Relaxed structures from a DFT study of Ni on Rh's site at the 1/2⟨110⟩ edge dislocation in Rh (Fm-3m)

They can include metastable forms and reference structures, such as a clean host or a free molecule. Learned potentials proposed many of the starting structures, and made any amorphous part.

The defect in the dipole's cell (NiRh743), relaxed in PBEsol with the first 500 atoms held:
744
Lattice="41.6992 0 0 0.0692 26.1953 2.3156 0 0 9.2623" pbc="T T T"
Rh 36.153 1.019 0.745
Rh 38.925 1.153 0.724
Rh 0.006 1.285 0.7
Rh 11.214 1.309 0.691
Rh 2.791 1.379 0.671
Rh 5.601 1.407 0.656
Rh 8.422 1.389 0.664
Rh 22.491 7.32 0.716
Rh 25.157 7.276 0.715
Rh 27.825 7.275 0.715
Rh 30.493 7.317 0.715
Rh 19.832 7.403 0.717
Rh 33.156 7.396 0.716
Rh 17.188 7.516 0.725
Rh 35.806 7.503 0.72
Rh 38.43 7.634 0.739
Rh 33.389 0.894 0.767
Rh 14.578 7.658 0.751
Rh 12.017 7.824 0.811
Rh 41.007 7.792 0.788
Rh 1.848 7.905 0.868
Rh 4.384 7.889 0.949
Rh 9.481 7.899 0.9
Rh 6.939 7.875 0.963
Rh 7.033 3.547 1.344
Rh 12.718 3.399 1.441
Rh 1.308 3.503 1.411
Rh 9.903 3.521 1.391
Rh 4.162 3.551 1.354
Rh 29.216 2.93 1.529
Rh 31.953 3.004 1.519
Rh 34.696 3.109 1.502
Rh 37.447 3.234 1.481
Rh 15.493 3.253 1.474
Rh 40.213 3.371 1.452
Rh 21.224 9.548 1.485
Rh 23.859 9.484 1.477
Rh 26.498 9.463 1.474
Rh 29.138 9.481 1.477
Rh 31.776 9.541 1.483
Rh 18.597 9.649 1.496
Rh 34.407 9.638 1.492
Rh 15.987 9.783 1.515
Rh 37.022 9.764 1.509
Rh 13.395 9.936 1.548
Rh 39.62 9.91 1.537
Rh 34.248 16.243 1.51
Rh 36.844 16.389 1.54
Rh 0.509 10.043 1.577
Rh 3.093 10.103 1.615
Rh 5.663 10.103 1.632
Rh 8.229 10.099 1.623
Rh 10.809 10.058 1.59
Rh 39.457 16.518 1.558
Rh 0.388 16.619 1.567
Rh 10.941 16.633 1.568
Rh 3.026 16.684 1.574
Rh 5.665 16.708 1.577
Rh 8.304 16.691 1.575
Rh 5.607 5.671 1.94
Rh 2.731 5.662 2.002
Rh 8.459 5.662 1.965
Rh 11.401 5.601 2.108
Rh 16.992 5.339 2.244
Rh 35.967 5.327 2.25
Rh 14.24 5.472 2.208
Rh 38.702 5.452 2.223
Rh 41.498 5.583 2.156
Rh 30.432 11.698 2.241
Rh 7.062 25.436 2.25
Rh 22.426 5.138 2.272
Rh 25.132 5.09 2.277
Rh 27.836 5.09 2.277
Rh 30.541 5.136 2.273
Rh 19.714 5.225 2.262
Rh 33.25 5.219 2.264
Rh 33.052 11.78 2.257
Rh 35.662 11.901 2.276
Rh 38.263 12.043 2.299
Rh 14.754 12.065 2.305
Rh 12.157 12.201 2.336
Rh 40.862 12.181 2.328
Rh 32.866 18.359 2.256
Rh 35.438 18.519 2.309
Rh 38.056 18.652 2.33
Rh 1.667 18.846 2.336
Rh 40.704 18.763 2.335
Rh 4.334 18.893 2.336
Rh 7.002 18.897 2.336
Rh 9.669 18.858 2.336
Rh 34.92 25 2.33
Rh 37.693 25.135 2.309
Rh 40.458 25.262 2.287
Rh 1.52 25.368 2.266
Rh 4.286 25.429 2.251
Rh 9.834 25.385 2.261
Rh 1.765 12.274 2.36
Rh 4.365 12.309 2.383
Rh 6.959 12.308 2.386
Rh 9.555 12.281 2.368
Rh 32.139 24.871 2.355
Rh 37.538 1.086 3.05
Rh 12.607 1.247 3.021
Rh 40.314 1.221 3.028
Rh 1.398 1.339 3
Rh 4.191 1.401 2.976
Rh 7.014 1.404 2.972
Rh 9.82 1.358 2.991
Rh 23.824 7.293 3.031
Rh 26.491 7.27 3.03
Rh 29.16 7.291 3.031
Rh 21.16 7.357 3.032
Rh 31.826 7.352 3.031
Rh 34.484 7.447 3.033
Rh 18.507 7.456 3.035
Rh 15.878 7.583 3.05
Rh 37.122 7.566 3.042
Rh 31.704 13.924 3.019
Rh 34.305 14.039 3.05
Rh 32.009 0.839 3.093
Rh 34.77 0.955 3.071
Rh 13.291 7.742 3.093
Rh 39.725 7.71 3.074
Rh 0.58 7.864 3.14
Rh 36.904 14.182 3.078
Rh 39.507 14.319 3.099
Rh 0.423 14.427 3.116
Rh 10.9 14.44 3.12
Rh 3.044 14.491 3.131
Rh 5.663 14.512 3.139
Rh 8.281 14.496 3.134
Rh 36.52 20.767 3.131
Rh 39.245 20.887 3.111
Rh 0.26 20.987 3.099
Rh 11.084 21.003 3.098
Rh 2.967 21.057 3.092
Rh 5.671 21.086 3.089
Rh 8.376 21.067 3.091
Rh 3.115 7.908 3.229
Rh 10.748 7.88 3.169
Rh 33.753 20.635 3.176
Rh 5.66 7.875 3.282
Rh 8.213 7.888 3.255
Rh 2.727 3.541 3.696
Rh 5.598 3.55 3.658
Rh 8.47 3.543 3.677
Rh 11.318 3.47 3.736
Rh 30.584 2.962 3.841
Rh 33.324 3.054 3.827
Rh 36.07 3.17 3.808
Rh 14.108 3.325 3.774
Rh 38.828 3.302 3.783
Rh 41.604 3.441 3.75
Rh 22.541 9.511 3.796
Rh 25.179 9.468 3.791
Rh 27.818 9.467 3.79
Rh 30.457 9.506 3.795
Rh 19.909 9.594 3.805
Rh 33.093 9.586 3.803
Rh 17.29 9.713 3.82
Rh 35.717 9.698 3.815
Rh 38.323 9.835 3.837
Rh 14.689 9.859 3.846
Rh 32.954 16.171 3.806
Rh 35.545 16.317 3.842
Rh 1.567 23.199 3.843
Rh 9.782 23.215 3.841
Rh 4.304 23.256 3.836
Rh 7.043 23.263 3.835
Rh 12.102 10.006 3.884
Rh 40.914 9.983 3.872
Rh 1.802 10.084 3.913
Rh 4.38 10.106 3.942
Rh 6.945 10.101 3.946
Rh 9.517 10.087 3.924
Rh 38.149 16.457 3.866
Rh 40.77 16.573 3.879
Rh 1.706 16.656 3.886
Rh 4.346 16.701 3.892
Rh 6.985 16.704 3.892
Rh 9.623 16.667 3.887
Rh 35.018 22.852 3.903
Rh 37.778 22.985 3.877
Rh 40.526 23.104 3.858
Rh 9.921 5.642 4.338
Rh 4.181 5.672 4.271
Rh 7.027 5.668 4.258
Rh 1.252 5.631 4.398
Rh 15.623 5.404 4.545
Rh 12.839 5.542 4.488
Rh 40.089 5.519 4.515
Rh 23.779 5.109 4.591
Rh 26.484 5.084 4.593
Rh 29.188 5.107 4.591
Rh 21.071 5.178 4.583
Rh 31.895 5.173 4.585
Rh 18.355 5.279 4.57
Rh 34.607 5.27 4.573
Rh 37.33 5.388 4.554
Rh 29.122 11.675 4.55
Rh 31.743 11.733 4.564
Rh 34.359 11.836 4.581
Rh 36.964 11.971 4.602
Rh 13.456 12.138 4.636
Rh 39.562 12.115 4.629
Rh 34.145 18.441 4.602
Rh 36.742 18.589 4.638
Rh 39.378 18.711 4.65
Rh 36.308 25.068 4.635
Rh 39.076 25.2 4.614
Rh 0.14 25.319 4.592
Rh 11.216 25.34 4.587
Rh 2.901 25.405 4.573
Rh 5.673 25.44 4.565
Rh 8.449 25.417 4.569
Rh 0.464 12.235 4.659
Rh 10.856 12.248 4.668
Rh 3.066 12.298 4.689
Rh 5.662 12.311 4.703
Rh 8.256 12.3 4.695
Rh 0.334 18.808 4.651
Rh 11.001 18.823 4.651
Rh 3 18.874 4.652
Rh 5.669 18.9 4.652
Rh 8.336 18.883 4.652
Rh 33.53 24.933 4.658
Rh 0.006 1.285 5.331
Rh 11.214 1.309 5.322
Rh 2.791 1.379 5.302
Rh 5.601 1.407 5.287
Rh 8.422 1.389 5.295
Rh 22.491 7.32 5.347
Rh 25.157 7.276 5.346
Rh 27.825 7.275 5.346
Rh 30.493 7.317 5.347
Rh 19.832 7.403 5.348
Rh 33.156 7.396 5.347
Rh 33.389 0.894 5.398
Rh 36.153 1.019 5.376
Rh 38.925 1.153 5.355
Rh 17.188 7.516 5.356
Rh 35.806 7.503 5.351
Rh 38.43 7.634 5.37
Rh 14.578 7.658 5.382
Rh 12.017 7.824 5.443
Rh 41.007 7.792 5.419
Rh 33.005 13.975 5.351
Rh 35.604 14.11 5.38
Rh 38.204 14.253 5.405
Rh 12.208 14.394 5.427
Rh 40.813 14.378 5.423
Rh 1.733 14.465 5.44
Rh 9.59 14.474 5.443
Rh 37.885 20.829 5.435
Rh 40.603 20.94 5.42
Rh 1.614 21.026 5.41
Rh 9.729 21.04 5.409
Rh 4.32 21.077 5.406
Rh 7.023 21.083 5.405
Rh 1.848 7.905 5.5
Rh 9.481 7.899 5.531
Rh 4.354 14.506 5.452
Rh 6.972 14.509 5.454
Rh 35.145 20.702 5.464
Rh 4.384 7.889 5.58
Rh 6.939 7.875 5.594
Rh 1.308 3.503 6.042
Rh 7.033 3.547 5.975
Rh 9.903 3.521 6.022
Rh 4.162 3.551 5.985
Rh 34.696 3.109 6.133
Rh 37.447 3.234 6.112
Rh 15.493 3.252 6.105
Rh 12.718 3.399 6.072
Rh 40.213 3.371 6.083
Rh 21.224 9.548 6.116
Rh 23.859 9.484 6.108
Rh 26.498 9.463 6.105
Rh 29.138 9.481 6.108
Rh 31.776 9.541 6.114
Rh 18.597 9.649 6.127
Rh 34.407 9.638 6.123
Rh 15.987 9.783 6.147
Rh 37.022 9.764 6.14
Rh 34.248 16.243 6.141
Rh 5.673 23.266 6.15
Rh 29.216 2.93 6.161
Rh 31.953 3.004 6.15
Rh 13.395 9.936 6.179
Rh 39.62 9.91 6.169
Rh 0.509 10.043 6.208
Rh 3.093 10.103 6.246
Rh 10.809 10.058 6.221
Rh 36.844 16.389 6.171
Rh 39.457 16.518 6.189
Rh 0.388 16.619 6.198
Rh 10.941 16.633 6.199
Rh 3.026 16.684 6.205
Rh 5.665 16.708 6.208
Rh 8.304 16.691 6.206
Rh 33.633 22.782 6.235
Rh 36.4 22.92 6.205
Rh 39.153 23.047 6.183
Rh 0.198 23.155 6.166
Rh 2.935 23.233 6.154
Rh 8.413 23.245 6.153
Rh 11.152 23.174 6.163
Rh 5.663 10.103 6.263
Rh 8.229 10.099 6.254
Rh 2.731 5.662 6.633
Rh 5.607 5.671 6.571
Rh 8.459 5.662 6.597
Rh 11.401 5.601 6.739
Rh 14.24 5.472 6.839
Rh 41.498 5.583 6.787
Rh 22.426 5.138 6.903
Rh 25.132 5.09 6.908
Rh 27.836 5.09 6.908
Rh 30.541 5.136 6.904
Rh 19.714 5.225 6.893
Rh 33.25 5.219 6.895
Rh 16.992 5.339 6.875
Rh 35.967 5.327 6.881
Rh 38.702 5.452 6.854
Rh 30.432 11.698 6.872
Rh 33.052 11.78 6.888
Rh 35.662 11.901 6.907
Rh 38.263 12.043 6.93
Rh 14.754 12.065 6.936
Rh 32.866 18.359 6.887
Rh 35.438 18.519 6.94
Rh 37.693 25.135 6.94
Rh 40.458 25.262 6.919
Rh 1.52 25.368 6.897
Rh 4.286 25.429 6.883
Rh 7.062 25.436 6.881
Rh 9.834 25.385 6.892
Rh 12.157 12.201 6.967
Rh 40.862 12.181 6.959
Rh 1.765 12.274 6.991
Rh 4.365 12.309 7.014
Rh 6.959 12.308 7.017
Rh 9.555 12.281 6.999
Rh 38.056 18.652 6.961
Rh 1.667 18.846 6.967
Rh 40.704 18.763 6.967
Rh 4.334 18.893 6.967
Rh 7.002 18.897 6.967
Rh 9.669 18.858 6.967
Rh 32.139 24.871 6.986
Rh 34.92 25 6.961
Rh 1.398 1.339 7.631
Rh 4.191 1.401 7.607
Rh 7.014 1.404 7.603
Rh 9.82 1.358 7.622
Rh 31.704 13.924 7.65
Rh 32.009 0.839 7.724
Rh 34.77 0.955 7.702
Rh 37.538 1.086 7.681
Rh 12.607 1.247 7.652
Rh 40.314 1.221 7.659
Rh 23.824 7.293 7.662
Rh 26.491 7.27 7.661
Rh 29.16 7.291 7.662
Rh 21.16 7.357 7.663
Rh 31.826 7.352 7.662
Rh 34.484 7.447 7.663
Rh 18.507 7.456 7.666
Rh 15.878 7.583 7.681
Rh 37.122 7.566 7.673
Rh 13.291 7.742 7.723
Rh 39.725 7.71 7.705
Rh 34.305 14.039 7.682
Rh 36.904 14.182 7.709
Rh 39.507 14.319 7.73
Rh 0.423 14.427 7.747
Rh 39.245 20.887 7.742
Rh 0.26 20.987 7.73
Rh 11.084 21.003 7.729
Rh 2.967 21.057 7.723
Rh 5.671 21.086 7.721
Rh 8.376 21.067 7.722
Rh 0.58 7.864 7.771
Rh 10.748 7.88 7.8
Rh 10.9 14.44 7.751
Rh 3.044 14.491 7.762
Rh 5.663 14.512 7.77
Rh 8.281 14.496 7.765
Rh 33.753 20.635 7.808
Rh 36.52 20.767 7.763
Rh 3.115 7.909 7.86
Rh 5.66 7.875 7.913
Rh 8.213 7.888 7.885
Rh 2.727 3.541 8.327
Rh 5.598 3.55 8.288
Rh 8.47 3.543 8.308
Rh 36.07 3.17 8.439
Rh 14.108 3.325 8.405
Rh 38.828 3.302 8.414
Rh 41.604 3.441 8.381
Rh 11.318 3.469 8.366
Rh 22.541 9.511 8.427
Rh 25.179 9.468 8.421
Rh 27.818 9.467 8.421
Rh 30.457 9.506 8.426
Rh 19.909 9.594 8.436
Rh 33.093 9.586 8.434
Rh 35.717 9.698 8.446
Rh 32.954 16.171 8.437
Rh 30.584 2.962 8.472
Rh 33.324 3.054 8.457
Rh 17.29 9.713 8.451
Rh 38.323 9.835 8.468
Rh 14.689 9.859 8.477
Rh 12.102 10.006 8.515
Rh 40.914 9.983 8.503
Rh 1.802 10.084 8.544
Rh 35.545 16.317 8.473
Rh 38.149 16.457 8.497
Rh 40.77 16.573 8.51
Rh 1.706 16.656 8.517
Rh 4.346 16.701 8.523
Rh 6.985 16.704 8.523
Rh 9.623 16.667 8.518
Rh 35.018 22.852 8.534
Rh 37.778 22.985 8.508
Rh 40.526 23.104 8.489
Rh 1.567 23.199 8.474
Rh 9.782 23.215 8.472
Rh 4.304 23.256 8.467
Rh 7.043 23.263 8.466
Rh 4.38 10.106 8.573
Rh 6.945 10.101 8.577
Rh 9.517 10.087 8.555
Rh 4.181 5.672 8.902
Rh 7.027 5.668 8.889
Rh 1.251 5.631 9.029
Rh 9.921 5.642 8.969
Rh 12.839 5.542 9.119
Rh 40.089 5.519 9.145
Rh 23.779 5.109 9.221
Rh 26.484 5.084 9.224
Rh 29.188 5.107 9.222
Rh 21.071 5.178 9.214
Rh 31.895 5.173 9.216
Rh 18.355 5.279 9.201
Rh 34.607 5.27 9.204
Rh 15.623 5.404 9.176
Rh 37.33 5.388 9.185
Rh 29.122 11.675 9.181
Rh 31.743 11.733 9.195
Rh 34.359 11.836 9.212
Rh 36.964 11.971 9.233
Rh 34.145 18.441 9.233
Rh 39.076 25.2 9.245
Rh 0.14 25.319 9.223
Rh 11.216 25.34 9.218
Rh 2.901 25.405 9.204
Rh 5.673 25.44 9.196
Rh 8.449 25.417 9.2
Rh 13.456 12.138 9.266
Rh 39.562 12.115 9.259
Rh 0.464 12.235 9.29
Rh 10.856 12.248 9.299
Rh 3.066 12.298 9.32
Rh 5.662 12.311 9.334
Rh 8.256 12.3 9.326
Rh 36.742 18.589 9.269
Rh 39.378 18.711 9.28
Rh 0.334 18.808 9.282
Rh 11.001 18.823 9.282
Rh 3 18.874 9.282
Rh 5.669 18.9 9.283
Rh 8.336 18.883 9.282
Rh 33.53 24.933 9.288
Rh 36.308 25.068 9.266
Rh 33.005 13.975 9.982
Rh 35.604 14.11 10.011
Rh 38.204 14.253 10.035
Rh 1.614 21.026 10.041
Rh 9.729 21.04 10.04
Rh 4.32 21.078 10.036
Rh 7.023 21.083 10.036
Rh 12.208 14.394 10.057
Rh 40.813 14.378 10.054
Rh 1.733 14.465 10.071
Rh 4.354 14.506 10.083
Rh 6.972 14.509 10.085
Rh 9.59 14.474 10.074
Rh 35.145 20.702 10.095
Rh 37.885 20.829 10.066
Rh 40.603 20.94 10.051
Rh 36.4 22.92 10.836
Rh 39.153 23.047 10.813
Rh 0.198 23.155 10.796
Rh 2.935 23.233 10.785
Rh 8.413 23.245 10.784
Rh 11.152 23.174 10.794
Rh 5.673 23.266 10.781
Rh 33.633 22.782 10.866
Rh 16.78 1.033 0.741
Rh 14.001 1.176 0.718
Rh 25.082 0.735 0.8
Rh 27.861 0.736 0.801
Rh 22.314 0.791 0.788
Rh 30.628 0.792 0.787
Rh 19.55 0.9 0.764
Rh 23.938 16.087 1.432
Rh 29.078 16.066 1.433
Rh 23.738 2.93 1.529
Rh 26.477 2.902 1.532
Rh 20.999 3.007 1.518
Rh 18.253 3.118 1.499
Rh 21.363 16.132 1.466
Rh 31.661 16.115 1.469
Rh 18.777 16.257 1.506
Rh 16.181 16.406 1.537
Rh 13.569 16.535 1.556
Rh 25.235 18.298 2.09
Rh 27.791 18.288 2.097
Rh 22.576 11.706 2.24
Rh 25.194 11.666 2.229
Rh 27.812 11.662 2.229
Rh 22.687 18.317 2.18
Rh 30.329 18.261 2.172
Rh 20.157 18.372 2.248
Rh 19.96 11.791 2.257
Rh 17.352 11.918 2.278
Rh 17.591 18.533 2.3
Rh 14.976 18.669 2.326
Rh 12.33 18.78 2.333
Rh 18.148 25.01 2.328
Rh 15.368 25.153 2.304
Rh 12.598 25.285 2.282
Rh 23.716 24.781 2.383
Rh 26.54 24.762 2.396
Rh 29.352 24.784 2.382
Rh 20.931 24.873 2.355
Rh 15.392 1.105 3.045
Rh 21.313 13.938 3.017
Rh 23.912 13.879 2.989
Rh 26.506 13.861 2.979
Rh 29.102 13.869 2.991
Rh 18.715 14.053 3.049
Rh 26.465 0.721 3.115
Rh 20.933 0.84 3.092
Rh 23.696 0.755 3.111
Rh 29.245 0.758 3.111
Rh 18.17 0.96 3.066
Rh 16.118 14.201 3.078
Rh 13.515 14.338 3.101
Rh 16.525 20.784 3.129
Rh 13.801 20.906 3.108
Rh 19.286 20.641 3.175
Rh 30.867 20.53 3.307
Ni 22.155 20.553 3.295
Rh 25.124 20.5 3.426
Rh 27.957 20.499 3.418
Rh 25.227 16.071 3.737
Rh 27.792 16.066 3.738
Rh 25.107 2.909 3.847
Rh 27.845 2.908 3.846
Rh 22.369 2.963 3.84
Rh 19.627 3.058 3.824
Rh 16.876 3.182 3.802
Rh 22.654 16.103 3.759
Rh 30.368 16.08 3.765
Rh 20.071 16.187 3.801
Rh 17.482 16.333 3.838
Rh 14.878 16.474 3.863
Rh 12.257 16.589 3.878
Rh 20.836 22.698 3.932
Rh 32.238 22.713 3.937
Rh 18.036 22.862 3.9
Rh 15.274 23.004 3.874
Rh 12.524 23.124 3.854
Rh 23.643 22.605 3.985
Rh 26.54 22.62 4.028
Rh 29.408 22.626 3.994
Rh 23.968 18.28 4.433
Rh 26.516 18.297 4.402
Rh 29.063 18.265 4.445
Rh 23.885 11.68 4.549
Rh 26.503 11.659 4.543
Rh 21.439 18.329 4.508
Rh 31.596 18.293 4.532
Rh 21.267 11.742 4.564
Rh 18.654 11.849 4.582
Rh 16.052 11.989 4.606
Rh 18.885 18.451 4.595
Rh 16.29 18.605 4.632
Rh 13.656 18.728 4.646
Rh 16.754 25.083 4.631
Rh 13.982 25.222 4.609
Rh 22.323 24.814 4.683
Rh 25.118 24.758 4.704
Rh 27.952 24.766 4.708
Rh 30.748 24.82 4.685
Rh 19.542 24.934 4.653
Rh 14.001 1.176 5.349
Rh 22.613 13.9 5.315
Rh 25.21 13.865 5.296
Rh 27.803 13.861 5.297
Rh 30.403 13.889 5.319
Rh 20.013 13.987 5.348
Rh 25.084 0.736 5.432
Rh 27.859 0.734 5.43
Rh 22.314 0.789 5.421
Rh 30.628 0.792 5.419
Rh 19.55 0.899 5.396
Rh 16.781 1.032 5.372
Rh 17.416 14.125 5.38
Rh 14.818 14.272 5.406
Rh 15.159 20.847 5.433
Rh 12.44 20.958 5.417
Rh 20.749 20.585 5.535
Rh 32.338 20.574 5.54
Rh 17.909 20.716 5.466
Rh 23.65 20.503 5.687
Rh 29.401 20.505 5.697
Rh 26.53 20.498 5.75
Rh 20.999 3.006 6.149
Rh 18.253 3.118 6.129
Rh 21.362 16.131 6.092
Rh 23.943 16.076 6.061
Rh 26.509 16.069 6.051
Rh 29.078 16.066 6.064
Rh 31.661 16.115 6.101
Rh 18.777 16.254 6.136
Rh 23.738 2.93 6.16
Rh 26.477 2.902 6.163
Rh 16.182 16.406 6.168
Rh 13.569 16.535 6.187
Rh 19.43 22.786 6.227
Rh 16.655 22.935 6.201
Rh 13.897 23.067 6.179
Rh 25.088 22.614 6.326
Rh 27.973 22.617 6.333
Rh 22.235 22.653 6.276
Rh 30.834 22.656 6.278
Rh 25.235 18.295 6.725
Rh 27.791 18.286 6.729
Rh 22.696 18.272 6.793
Rh 30.329 18.261 6.804
Rh 22.576 11.707 6.871
Rh 25.194 11.665 6.86
Rh 27.811 11.663 6.861
Rh 19.959 11.791 6.888
Rh 17.352 11.916 6.909
Rh 20.161 18.368 6.874
Rh 17.593 18.532 6.932
Rh 15.368 25.153 6.935
Rh 12.598 25.285 6.913
Rh 14.976 18.669 6.957
Rh 12.33 18.779 6.964
Rh 23.721 24.783 7.015
Rh 26.535 24.757 7.025
Rh 29.353 24.784 7.014
Rh 20.931 24.873 6.984
Rh 18.148 25.009 6.957
Rh 21.313 13.939 7.645
Rh 23.912 13.878 7.62
Rh 26.506 13.862 7.611
Rh 29.101 13.869 7.622
Rh 26.472 0.729 7.749
Rh 20.932 0.842 7.723
Rh 23.697 0.758 7.743
Rh 29.245 0.757 7.742
Rh 18.167 0.964 7.699
Rh 15.392 1.104 7.676
Rh 18.714 14.051 7.68
Rh 16.118 14.2 7.709
Rh 13.515 14.338 7.732
Rh 13.799 20.906 7.739
Rh 19.309 20.645 7.804
Rh 16.526 20.783 7.76
Rh 30.875 20.53 7.936
Rh 22.208 20.535 7.956
Rh 27.958 20.498 8.05
Rh 25.099 20.504 8.055
Rh 16.875 3.183 8.434
Rh 22.653 16.093 8.393
Rh 25.225 16.076 8.369
Rh 27.792 16.066 8.37
Rh 30.368 16.08 8.396
Rh 20.069 16.184 8.432
Rh 25.108 2.91 8.478
Rh 27.847 2.91 8.478
Rh 22.369 2.963 8.471
Rh 19.627 3.06 8.455
Rh 17.48 16.331 8.469
Rh 14.878 16.474 8.494
Rh 12.256 16.589 8.509
Rh 18.04 22.863 8.531
Rh 15.274 23.004 8.505
Rh 12.524 23.124 8.486
Rh 23.662 22.628 8.632
Rh 29.41 22.625 8.624
Rh 20.824 22.712 8.567
Rh 32.24 22.714 8.569
Rh 26.533 22.619 8.655
Rh 26.513 18.298 9.031
Rh 23.957 18.29 9.073
Rh 29.061 18.265 9.075
Rh 21.267 11.743 9.195
Rh 23.885 11.682 9.18
Rh 26.502 11.661 9.175
Rh 18.654 11.851 9.214
Rh 16.052 11.989 9.237
Rh 21.426 18.301 9.155
Rh 31.596 18.293 9.164
Rh 18.881 18.45 9.224
Rh 13.982 25.222 9.24
Rh 16.288 18.605 9.263
Rh 13.655 18.728 9.277
Rh 22.322 24.817 9.319
Rh 25.126 24.767 9.34
Rh 27.949 24.765 9.337
Rh 30.748 24.82 9.317
Rh 19.54 24.938 9.286
Rh 16.756 25.082 9.262
Rh 22.613 13.901 9.948
Rh 25.208 13.873 9.929
Rh 27.802 13.862 9.929
Rh 30.402 13.889 9.95
Rh 20.014 13.989 9.98
Rh 17.416 14.127 10.011
Rh 14.818 14.272 10.037
Rh 12.44 20.958 10.049
Rh 17.908 20.715 10.088
Rh 15.159 20.847 10.063
Rh 20.733 20.577 10.193
Rh 32.337 20.574 10.173
Rh 29.4 20.504 10.325
Rh 23.668 20.517 10.371
Rh 26.529 20.501 10.371
Rh 26.508 16.072 10.682
Rh 16.657 22.934 10.832
Rh 13.898 23.067 10.81
Rh 22.23 22.65 10.916
Rh 30.833 22.655 10.91
Rh 19.432 22.786 10.866
Rh 25.1 22.622 10.973
Rh 27.972 22.617 10.963
